Relaxed structures: Rb2MoCl4Br2

In Rb2MoCl4Br2, every Cl atom was replaced by H, F or I. Each began in the structure of Rb2MoCl4Br2, and the atoms and the lattice relaxed within its symmetry.

Rb2MoCl4Br2 (I4/mmm), spin-polarized, relaxed in AM05 (VASP):
{"group": "I4/mmm", "cell": {"a": 7.32, "c": 10.405}, "sites": [["Br", "4e", 0, 0, 0.2437], ["Cl", "8h", 0.2285, 0.2285, 0], ["Mo", "2a", 0, 0, 0], ["Rb", "4d", 0, 0.5, 0.25]]}

Rb2MoCl4Br2 (I4/mmm), spin-polarized, relaxed in BEEF-vdW (VASP):
{"group": "I4/mmm", "cell": {"a": 7.382, "c": 10.72}, "sites": [["Br", "4e", 0, 0, 0.2422], ["Cl", "8h", 0.23, 0.23, 0], ["Mo", "2a", 0, 0, 0], ["Rb", "4d", 0, 0.5, 0.25]]}

Rb2MoCl4Br2 (I4/mmm), spin-polarized, relaxed in r2SCAN+rVV10 (our DFT code):
{"group": "I4/mmm", "cell": {"a": 7.026, "c": 10.468}, "sites": [["Br", "4e", 0, 0, 0.2461], ["Cl", "8h", 0.2386, 0.2386, 0], ["Mo", "2a", 0, 0, 0], ["Rb", "4d", 0, 0.5, 0.25]]}

Rb2MoCl4Br2 (I4/mmm), spin-polarized, relaxed in LDA (SIESTA):
{"group": "I4/mmm", "cell": {"a": 6.918, "c": 9.694}, "sites": [["Br", "4e", 0, 0, 0.2584], ["Cl", "8h", 0.2409, 0.2409, 0], ["Mo", "2a", 0, 0, 0], ["Rb", "4d", 0, 0.5, 0.25]]}

Rb2MoH4Br2 (I4/mmm), spin-polarized, unstable to distortion according to a learned potential, relaxed in PBEsol (our DFT code):
{"group": "I4/mmm", "cell": {"a": 6.791, "c": 8.391}, "sites": [["Br", "4e", 0, 0, 0.294], ["H", "8h", 0.1914, 0.1914, 0], ["Mo", "2a", 0, 0, 0], ["Rb", "4d", 0, 0.5, 0.25]]}

Rb2MoH4Br2 (I4/mmm), spin-polarized, unstable to distortion according to a learned potential, relaxed in BEEF-vdW (VASP):
{"group": "I4/mmm", "cell": {"a": 7.072, "c": 8.852}, "sites": [["Br", "4e", 0, 0, 0.2853], ["H", "8h", 0.1848, 0.1848, 0], ["Mo", "2a", 0, 0, 0], ["Rb", "4d", 0, 0.5, 0.25]]}

Rb2MoH4Br2 (I4/mmm), spin-polarized, unstable to distortion according to a learned potential, relaxed in r2SCAN+rVV10 (our DFT code):
{"group": "I4/mmm", "cell": {"a": 6.8, "c": 8.475}, "sites": [["Br", "4e", 0, 0, 0.2941], ["H", "8h", 0.1909, 0.1909, 0], ["Mo", "2a", 0, 0, 0], ["Rb", "4d", 0, 0.5, 0.25]]}

Rb2MoH4Br2 (I4/mmm), spin-polarized, unstable to distortion according to a learned potential, relaxed in LDA (SIESTA):
{"group": "I4/mmm", "cell": {"a": 6.63, "c": 8.215}, "sites": [["Br", "4e", 0, 0, 0.2982], ["H", "8h", 0.1965, 0.1965, 0], ["Mo", "2a", 0, 0, 0], ["Rb", "4d", 0, 0.5, 0.25]]}

Rb2MoF4Br2 (I4/mmm), spin-polarized, unstable to distortion according to a learned potential, relaxed in PBEsol (our DFT code) (doubtful: two programs disagree under PBEsol):
{"group": "I4/mmm", "cell": {"a": 6.852, "c": 9.08}, "sites": [["Br", "4e", 0, 0, 0.2821], ["F", "8h", 0.1992, 0.1992, 0], ["Mo", "2a", 0, 0, 0], ["Rb", "4d", 0, 0.5, 0.25]]}

Rb2MoF4Br2 (I4/mmm), spin-polarized, unstable to distortion according to a learned potential, relaxed in BEEF-vdW (VASP):
{"group": "I4/mmm", "cell": {"a": 7.081, "c": 9.231}, "sites": [["Br", "4e", 0, 0, 0.283], ["F", "8h", 0.1961, 0.1961, 0], ["Mo", "2a", 0, 0, 0], ["Rb", "4d", 0, 0.5, 0.25]]}

Rb2MoF4Br2 (I4/mmm), spin-polarized, unstable to distortion according to a learned potential, relaxed in r2SCAN+rVV10 (our DFT code):
{"group": "I4/mmm", "cell": {"a": 6.812, "c": 8.772}, "sites": [["Br", "4e", 0, 0, 0.293], ["F", "8h", 0.2008, 0.2008, 0], ["Mo", "2a", 0, 0, 0], ["Rb", "4d", 0, 0.5, 0.25]]}

Rb2MoF4Br2 (I4/mmm), spin-polarized, unstable to distortion according to a learned potential, relaxed in HISS (our DFT code):
{"group": "I4/mmm", "cell": {"a": 6.958, "c": 9.311}, "sites": [["Br", "4e", 0, 0, 0.2761], ["F", "8h", 0.195, 0.195, 0], ["Mo", "2a", 0, 0, 0], ["Rb", "4d", 0, 0.5, 0.25]]}

Rb2MoF4Br2 (I4/mmm), spin-polarized, unstable to distortion according to a learned potential, relaxed in HSE06 (our DFT code):
{"group": "I4/mmm", "cell": {"a": 6.995, "c": 9.371}, "sites": [["Br", "4e", 0, 0, 0.2754], ["F", "8h", 0.1944, 0.1944, 0], ["Mo", "2a", 0, 0, 0], ["Rb", "4d", 0, 0.5, 0.25]]}

Rb2MoF4Br2 (I4/mmm), spin-polarized, unstable to distortion according to a learned potential, relaxed in LDA (SIESTA):
{"group": "I4/mmm", "cell": {"a": 6.624, "c": 8.427}, "sites": [["Br", "4e", 0, 0, 0.2988], ["F", "8h", 0.2062, 0.2062, 0], ["Mo", "2a", 0, 0, 0], ["Rb", "4d", 0, 0.5, 0.25]]}

Rb2MoI4Br2 (I4/mmm), spin-polarized, relaxed in PBEsol (our DFT code):
{"group": "I4/mmm", "cell": {"a": 7.956, "c": 10.356}, "sites": [["Br", "4e", 0, 0, 0.2419], ["I", "8h", 0.2446, 0.2446, 0], ["Mo", "2a", 0, 0, 0], ["Rb", "4d", 0, 0.5, 0.25]]}

Rb2MoI4Br2 (I4/mmm), spin-polarized, relaxed in AM05 (VASP):
{"group": "I4/mmm", "cell": {"a": 8.155, "c": 10.713}, "sites": [["Br", "4e", 0, 0, 0.2338], ["I", "8h", 0.239, 0.239, 0], ["Mo", "2a", 0, 0, 0], ["Rb", "4d", 0, 0.5, 0.25]]}

Rb2MoI4Br2 (I4/mmm), spin-polarized, relaxed in BEEF-vdW (VASP):
{"group": "I4/mmm", "cell": {"a": 8.396, "c": 10.687}, "sites": [["Br", "4e", 0, 0, 0.2379], ["I", "8h", 0.2376, 0.2376, 0], ["Mo", "2a", 0, 0, 0], ["Rb", "4d", 0, 0.5, 0.25]]}

Rb2MoI4Br2 (I4/mmm), spin-polarized, relaxed in r2SCAN+rVV10 (our DFT code):
{"group": "I4/mmm", "cell": {"a": 8.131, "c": 10.042}, "sites": [["Br", "4e", 0, 0, 0.2501], ["I", "8h", 0.2423, 0.2423, 0], ["Mo", "2a", 0, 0, 0], ["Rb", "4d", 0, 0.5, 0.25]]}

Rb2MoI4Br2 (I4/mmm), spin-polarized, relaxed in LDA (SIESTA):
{"group": "I4/mmm", "cell": {"a": 7.811, "c": 9.94}, "sites": [["Br", "4e", 0, 0, 0.2502], ["I", "8h", 0.2482, 0.2482, 0], ["Mo", "2a", 0, 0, 0], ["Rb", "4d", 0, 0.5, 0.25]]}
